Relaxed surfaces of InZr3N2 (P63/mmc)

Miller indices refer to the conventional cell with roughly a = 3.3 Å, c = 20.4 Å. A slab's termination, or an adsorbate's site, needn't be the most stable one. Unless it was free, the lattice is the bulk crystal's, which may come from another functional.

A (10-10) slab (8 In, 16 N and 24 Zr atoms), relaxed in r2SCAN with the first 24 atoms held:
48
Lattice="3.2578 0 0 0 20.374 0 0 0 29.1065" pbc="T T F"
N 1.629 1.308 12.202
N 1.629 8.879 12.202
Zr 1.629 12.794 12.202
Zr 1.629 17.767 12.202
Zr 0 0 13.143
In 0 5.094 13.143
Zr 0 10.187 13.143
In 0 15.281 13.143
Zr 1.629 2.607 14.083
Zr 1.629 7.58 14.083
N 1.629 11.495 14.083
N 1.629 19.066 14.083
N 0 1.308 15.023
N 0 8.879 15.023
Zr 0 12.794 15.023
Zr 0 17.767 15.023
Zr 1.629 0 15.964
In 1.629 5.094 15.964
Zr 1.629 10.187 15.964
In 1.629 15.281 15.964
Zr 0 2.607 16.904
Zr 0 7.58 16.904
N 0 11.495 16.904
N 0 19.066 16.904
In 0 5.094 7.621
Zr 1.629 2.52 8.607
Zr 1.629 7.667 8.607
N 0 1.222 9.339
N 0 8.965 9.339
In 1.629 5.094 10.321
Zr 1.629 0.047 10.426
Zr 1.629 10.14 10.426
Zr 0 2.629 11.252
Zr 0 7.558 11.252
N 0 11.575 11.265
N 0 18.986 11.265
N 1.629 1.388 17.842
N 1.629 8.799 17.842
Zr 1.629 12.816 17.855
Zr 1.629 17.745 17.855
Zr 0 10.234 18.68
Zr 0 20.327 18.68
In 0 15.281 18.785
N 1.629 11.409 19.768
N 1.629 19.152 19.768
Zr 0 12.707 20.499
Zr 0 17.854 20.499
In 1.629 15.281 21.485

A (10-11) slab (8 In, 16 N and 24 Zr atoms), relaxed in r2SCAN with the first 25 atoms held:
48
Lattice="3.2578 0 0 1.6289 20.5685 0 0 0 29.0979" pbc="T T F"
In 1.629 14.749 11.692
N 3.258 10.871 12.104
Zr 1.629 19.794 12.391
N 1.629 8.15 12.677
In 3.258 4.271 13.089
N 3.258 18.37 13.143
Zr 1.629 12.028 13.214
Zr 1.629 1.68 13.68
Zr 3.258 9.317 13.788
Zr 1.629 16.954 13.896
N 3.258 0.264 14.433
Zr 1.629 6.605 14.362
In 3.258 14.362 14.487
N 1.629 10.484 14.899
Zr 3.258 19.407 15.185
N 3.258 7.763 15.472
In 1.629 3.884 15.884
N 1.629 17.983 15.937
Zr 3.258 11.641 16.009
Zr 3.258 1.293 16.474
Zr 1.629 8.93 16.583
Zr 3.258 16.567 16.691
Zr 3.258 6.218 17.156
N 3.258 20.445 17.228
In 1.629 13.975 17.281
In 3.258 5.037 7.604
Zr 1.629 2.369 8.236
N 3.258 0.991 8.777
Zr 1.629 7.433 8.937
Zr 3.258 20.257 9.697
N 3.258 8.612 9.84
In 1.629 4.662 10.288
N 1.629 18.718 10.321
Zr 3.258 2.097 10.879
Zr 1.629 9.632 11.079
Zr 3.258 17.446 11.109
Zr 3.258 6.967 11.549
N 1.629 0.664 11.651
N 3.258 10.1 17.681
Zr 1.629 18.969 17.873
N 1.629 7.28 18.245
Zr 1.629 11.291 18.848
N 3.258 17.665 18.789
Zr 3.258 8.586 19.249
Zr 1.629 16.285 19.335
In 3.258 13.74 20.158
N 1.629 9.575 20.495
Zr 3.258 10.743 21.326

A (20-21) slab (16 In, 32 N and 48 Zr atoms), relaxed in r2SCAN with the first 57 atoms held:
96
Lattice="3.2578 0 0 1.6289 40.8456 0 0 0 30.0738" pbc="T T F"
Zr 3.258 27.627 11.722
In 3.258 4.692 12.019
Zr 1.629 17.4 11.956
N 3.258 31.533 11.992
N 1.629 21.306 12.227
Zr 3.258 9.773 12.371
N 3.258 39.086 12.515
In 3.258 14.854 12.723
N 1.629 28.858 12.75
Zr 1.629 2.146 12.786
Zr 1.629 32.764 13.02
Zr 1.629 7.107 13.129
Zr 3.258 19.936 13.075
N 1.629 11.013 13.4
In 3.258 25.017 13.427
Zr 1.629 37.725 13.364
N 3.258 0.786 13.634
Zr 3.258 30.098 13.778
N 1.629 18.565 13.923
In 3.258 35.18 14.13
N 3.258 8.338 14.157
Zr 1.629 22.472 14.193
Zr 3.258 12.244 14.428
Zr 1.629 27.432 14.536
Zr 3.258 40.261 14.482
In 1.629 4.497 14.834
Zr 3.258 17.205 14.771
N 1.629 31.339 14.807
N 3.258 21.111 15.041
Zr 1.629 9.578 15.186
N 1.629 38.891 15.33
In 1.629 14.659 15.537
Zr 3.258 1.951 15.6
N 3.258 28.663 15.564
Zr 3.258 32.569 15.835
Zr 3.258 6.912 15.944
Zr 1.629 19.741 15.889
N 3.258 10.818 16.214
In 1.629 24.822 16.241
Zr 3.258 37.53 16.178
N 1.629 0.591 16.449
Zr 1.629 29.903 16.593
N 3.258 18.371 16.737
In 1.629 34.985 16.945
N 1.629 8.143 16.972
Zr 3.258 22.277 17.008
Zr 1.629 12.049 17.242
Zr 1.629 40.066 17.297
Zr 3.258 27.237 17.351
In 3.258 4.302 17.648
Zr 1.629 17.01 17.586
N 3.258 31.144 17.621
N 1.629 20.916 17.856
Zr 3.258 9.383 18
N 3.258 38.696 18.144
In 3.258 14.465 18.352
N 1.629 28.468 18.379
Zr 1.629 7.604 7.754
In 3.258 25.386 7.917
N 3.258 8.827 8.497
Zr 1.629 22.762 8.727
In 1.629 4.713 9.128
Zr 1.629 27.881 9.074
N 3.258 21.414 9.366
Zr 1.629 9.892 9.674
N 3.258 29.126 9.883
Zr 3.258 2.243 10.129
Zr 3.258 7.243 10.267
Zr 1.629 20.168 10.369
N 3.258 11.26 10.589
In 1.629 25.218 10.621
N 1.629 0.903 10.769
N 3.258 18.677 11.105
Zr 1.629 30.22 11.054
N 1.629 8.511 11.354
Zr 3.258 22.689 11.369
Zr 1.629 12.35 11.625
Zr 1.629 40.513 11.771
Zr 1.629 1.654 18.412
Zr 3.258 19.486 18.604
Zr 1.629 32.409 18.663
Zr 1.629 37.311 19.002
N 1.629 10.519 19.113
N 3.258 0.439 19.288
Zr 3.258 29.789 19.312
N 1.629 18.241 19.612
In 3.258 34.794 19.764
Zr 3.258 11.786 19.895
Zr 3.258 39.797 20.021
Zr 3.258 16.896 20.243
N 1.629 30.882 20.482
N 1.629 38.558 21.025
In 1.629 14.275 21.054
Zr 3.258 32.123 21.3
Zr 3.258 37.22 21.659
In 1.629 34.602 22.469

A (10-12) slab (8 In, 16 N and 24 Zr atoms), relaxed in r2SCAN:
48
Lattice="3.2578 0 0 0 21.141 0 0 0 28.1739" pbc="T T F"
Zr 1.629 7.013 7.751
In 1.629 3.976 8.542
N 0 8.051 8.713
Zr 0 1.394 9.071
N 1.629 21.109 9.442
Zr 1.629 8.863 10.077
Zr 0 6.197 10.185
Zr 0 19.709 10.174
N 1.629 18.108 10.568
Zr 0 16.743 11.142
N 0 9.995 11.234
In 1.629 14.021 11.268
In 0 3.424 11.401
N 1.629 7.223 11.493
Zr 1.629 0.821 11.664
N 0 20.414 12.212
Zr 1.629 10.989 12.325
Zr 0 8.236 12.767
Zr 1.629 18.904 12.803
Zr 1.629 5.537 12.985
N 0 17.347 13.221
N 1.629 9.4 13.876
In 0 13.185 13.946
Zr 1.629 15.848 13.864
In 1.629 2.684 14.228
Zr 0 0.022 14.31
N 0 6.47 14.298
N 1.629 19.663 14.953
Zr 0 10.333 15.188
Zr 1.629 7.634 15.407
Zr 0 18.107 15.37
Zr 0 4.881 15.849
N 1.629 16.596 15.962
Zr 0 15.049 16.51
N 0 8.647 16.68
In 1.629 12.446 16.773
In 0 1.849 16.906
N 1.629 5.875 16.94
Zr 1.629 20.268 17.032
N 0 18.903 17.606
Zr 1.629 9.673 17.989
Zr 1.629 17.302 18
Zr 0 7.007 18.097
N 0 15.901 18.732
Zr 1.629 14.476 19.103
N 1.629 7.819 19.461
In 0 11.894 19.632
Zr 0 8.857 20.423

A (20-23) slab (16 In, 32 N and 48 Zr atoms), relaxed in r2SCAN with the first 51 atoms held:
96
Lattice="3.2578 0 0 1.6289 41.6178 0 0 0 29.4571" pbc="T T F"
Zr 1.629 19.374 11.944
Zr 1.629 37.535 11.874
Zr 1.629 1.214 12.013
Zr 1.629 11.571 12.244
In 3.258 34.909 12.289
N 1.629 31.012 12.44
Zr 3.258 8.827 12.634
N 3.258 17.902 12.598
N 1.629 41.369 12.67
N 3.258 28.259 12.828
Zr 1.629 6.083 13.025
In 1.629 24.362 12.979
Zr 1.629 16.439 13.255
Zr 3.258 39.897 13.325
Zr 3.258 21.736 13.395
Zr 3.258 32.093 13.625
In 3.258 13.814 13.67
N 1.629 9.916 13.821
Zr 1.629 29.349 14.015
N 1.629 38.424 13.979
N 1.629 20.273 14.051
N 3.258 7.163 14.21
In 1.629 3.266 14.361
Zr 3.258 26.605 14.406
Zr 3.258 36.961 14.636
Zr 3.258 18.801 14.706
Zr 3.258 0.64 14.776
Zr 3.258 10.997 15.006
In 1.629 34.336 15.051
N 3.258 30.438 15.202
Zr 1.629 8.253 15.397
N 1.629 17.328 15.361
N 3.258 40.795 15.432
N 1.629 27.685 15.591
In 3.258 23.788 15.742
Zr 3.258 5.509 15.787
Zr 3.258 15.865 16.017
Zr 1.629 39.323 16.087
Zr 1.629 21.162 16.157
In 1.629 13.24 16.432
Zr 1.629 31.519 16.387
N 3.258 9.343 16.583
N 3.258 37.85 16.742
N 3.258 19.699 16.814
Zr 3.258 28.775 16.778
N 1.629 6.589 16.972
In 3.258 2.692 17.123
Zr 1.629 26.031 17.168
Zr 1.629 36.387 17.398
Zr 1.629 0.066 17.538
Zr 1.629 18.227 17.468
Zr 1.629 7.337 7.776
In 1.629 4.255 8.733
N 3.258 8.449 8.683
Zr 3.258 27.822 9.14
Zr 3.257 1.644 9.391
N 1.629 0.232 9.851
Zr 1.629 9.35 9.995
N 1.629 28.938 10.044
In 3.258 24.776 10.128
Zr 3.258 6.628 10.211
Zr 1.629 40.483 10.675
Zr 1.629 22.185 10.765
N 3.258 10.584 11.085
N 3.258 20.758 11.181
N 3.258 38.908 11.197
Zr 3.258 29.85 11.348
N 1.629 7.734 11.458
In 3.258 3.855 11.557
Zr 1.629 27.136 11.586
Zr 1.629 10.445 17.788
In 3.258 33.747 17.855
N 1.629 29.863 17.959
Zr 3.258 7.757 18.079
N 3.258 16.738 18.109
N 1.629 40.309 18.215
N 3.258 27.09 18.295
In 1.628 23.16 18.549
Zr 3.258 38.736 18.737
Zr 1.629 15.256 18.785
Zr 3.258 20.467 18.913
In 3.258 12.658 19.202
Zr 3.258 30.974 19.206
N 1.629 8.689 19.384
Zr 1.629 28.261 19.431
N 1.629 19.149 19.611
N 1.629 37.369 19.562
Zr 3.258 35.958 20.021
Zr 3.258 17.573 20.127
Zr 3.258 9.803 20.364
N 3.258 29.161 20.735
In 1.629 33.349 20.682
N 1.629 16.214 20.958
Zr 3.258 14.803 21.405
Zr 1.629 30.276 21.644
In 1.629 12.1 21.856
